Relaxed surfaces of V3N2 (C2/m)

Miller indices refer to the conventional cell with roughly a = 4.9 Å, b = 8.5 Å, c = 4.9 Å, beta = 109.5°. A slab's termination, or an adsorbate's site, needn't be the most stable one. Unless it was free, the lattice is the bulk crystal's, which may come from another functional.

A (131) slab (48 N and 72 V atoms), relaxed in r2SCAN:
120
Lattice="8.0864 0 0 4.0422 12.0717 0 0 0 24.6593" pbc="T T F"
N 5.982 0.936 7.194
N 4.031 3.038 7.156
N 8.076 3.014 7.15
N 2.047 5.107 7.166
N 8.003 6.972 7.194
N 10.097 9.05 7.15
N 6.052 9.074 7.156
N 4.068 11.143 7.166
V 7.951 1.039 7.42
V 4.081 1.108 7.418
V 6.075 2.955 7.411
V 1.987 3.113 7.402
V 3.968 4.967 7.412
V 8.179 4.991 7.446
V 6.102 7.144 7.418
V 9.972 7.075 7.42
V 8.096 8.991 7.411
V 4.008 9.149 7.402
V 5.989 11.003 7.412
V 10.201 11.026 7.446
V 6.055 0.932 9.292
N 4.046 1.024 9.297
N 8.082 1.006 9.306
V 2.028 1.126 9.319
V 4.016 3.04 9.265
N 6.045 2.986 9.306
V 8.076 3.05 9.292
V 2.012 4.996 9.323
V 6.109 5.038 9.338
N 4.052 5.073 9.3
V 8.076 6.968 9.292
N 10.103 7.042 9.306
N 6.067 7.06 9.297
V 4.05 7.162 9.319
N 8.066 9.022 9.306
V 6.037 9.075 9.265
V 10.097 9.085 9.292
V 4.033 11.032 9.323
N 6.073 11.109 9.3
V 8.13 11.073 9.338
N 2.026 1.018 11.325
V 4.02 1.033 11.293
V 8.132 1.006 11.318
V 6.065 3.04 11.323
N 8.071 3.032 11.335
V 1.983 3.061 11.306
V 4.033 5.049 11.321
N 6.062 5.044 11.329
V 8.089 5.041 11.282
N 2.021 5.054 11.325
V 10.153 7.042 11.318
N 4.047 7.054 11.325
V 6.041 7.069 11.293
V 4.004 9.097 11.306
V 8.086 9.076 11.323
N 10.092 9.068 11.335
N 4.043 11.09 11.325
V 6.054 11.085 11.321
N 8.083 11.08 11.329
V 10.11 11.077 11.282
N 4.04 1.032 13.334
V 6.02 1.043 13.342
N 2.025 3.042 13.33
V 4.054 3.036 13.338
N 6.066 3.031 13.335
V 2.022 5.045 13.336
N 8.102 5.054 13.324
N 6.061 7.068 13.334
V 8.041 7.079 13.342
N 4.046 9.077 13.33
V 6.075 9.072 13.338
N 8.087 9.067 13.335
V 4.043 11.081 13.336
N 10.123 11.089 13.324
V 2.046 1.016 13.367
V 8.084 3.045 13.378
V 6.104 5.025 13.353
V 4.067 7.052 13.367
V 10.105 9.081 13.378
V 8.126 11.061 13.353
V 4.037 0.924 15.341
V 1.978 3.048 15.322
V 6.075 3.089 15.336
V 6.059 6.959 15.341
V 3.999 9.084 15.322
V 8.096 9.125 15.336
N 2.02 1.026 15.362
N 6.071 1.043 15.353
V 8.097 1.117 15.367
N 4.035 3.013 15.359
V 4.071 5.046 15.394
V 8.097 5.036 15.367
N 2.042 5.099 15.354
N 4.041 7.061 15.362
N 8.092 7.079 15.353
V 10.118 7.153 15.367
N 6.057 9.048 15.359
N 4.063 11.135 15.354
V 6.092 11.082 15.394
V 10.119 11.072 15.367
V 1.985 0.942 17.242
V 6.201 1.011 17.239
V 4.119 3.118 17.247
V 7.994 3.095 17.214
V 2.012 5.13 17.248
V 4.006 6.978 17.242
V 8.222 7.047 17.239
V 10.015 9.131 17.214
V 6.14 9.154 17.247
V 4.033 11.166 17.248
V 6.1 4.972 17.257
V 8.121 11.008 17.257
N 8.17 1.113 17.466
N 6.04 2.978 17.494
N 4.056 5.047 17.503
N 8.098 5.072 17.509
N 10.191 7.149 17.466
N 8.061 9.014 17.494
N 6.077 11.083 17.503
N 10.119 11.108 17.509

A (10-1) slab (24 N and 36 V atoms, net moment 2.2 μB), relaxed in r2SCAN:
60
Lattice="5.684 0 0 0 8.546 0 0 0 24.7373" pbc="T T F"
N 1.446 0 7.203
N 4.301 0 7.197
N 4.265 2.816 7.175
N 4.265 5.73 7.175
V 0 1.358 7.416
V 2.931 1.356 7.436
V 2.87 4.273 7.372
V 5.581 4.273 7.389
V 0 7.188 7.416
V 2.931 7.19 7.436
V 1.398 0 9.332
N 2.883 1.393 9.337
V 4.273 2.843 9.259
N 2.797 4.273 9.291
N 5.679 4.273 9.302
V 4.273 5.703 9.259
N 2.883 7.153 9.337
V 4.374 0 9.388
V 1.338 2.76 9.378
V 1.338 5.786 9.378
V 2.857 1.399 11.329
V 2.864 4.273 11.327
V 5.658 4.273 11.311
V 2.857 7.147 11.329
N 1.44 0 11.38
N 4.271 0 11.378
V 0.016 1.391 11.392
N 1.423 2.856 11.356
N 1.423 5.69 11.356
V 0.016 7.155 11.392
V 1.404 2.882 13.346
V 1.404 5.664 13.346
V 1.447 0 13.427
V 4.24 0 13.411
N 5.682 1.417 13.381
V 4.247 2.874 13.408
N 2.833 4.273 13.359
N 5.664 4.273 13.357
V 4.247 5.672 13.408
N 5.682 7.129 13.381
V 2.73 4.273 15.349
N 1.426 0 15.435
N 4.307 0 15.446
V 0.082 1.513 15.359
N 4.222 2.88 15.4
V 0.023 4.273 15.405
N 4.222 5.666 15.4
V 0.082 7.033 15.359
V 2.832 1.43 15.478
V 2.832 7.115 15.478
V 1.523 0 17.348
V 1.42 2.915 17.322
V 4.173 2.917 17.301
V 1.42 5.631 17.322
V 4.173 5.629 17.301
V 4.235 0 17.365
N 2.803 4.273 17.54
N 5.658 4.273 17.534
N 2.839 1.457 17.562
N 2.839 7.089 17.562
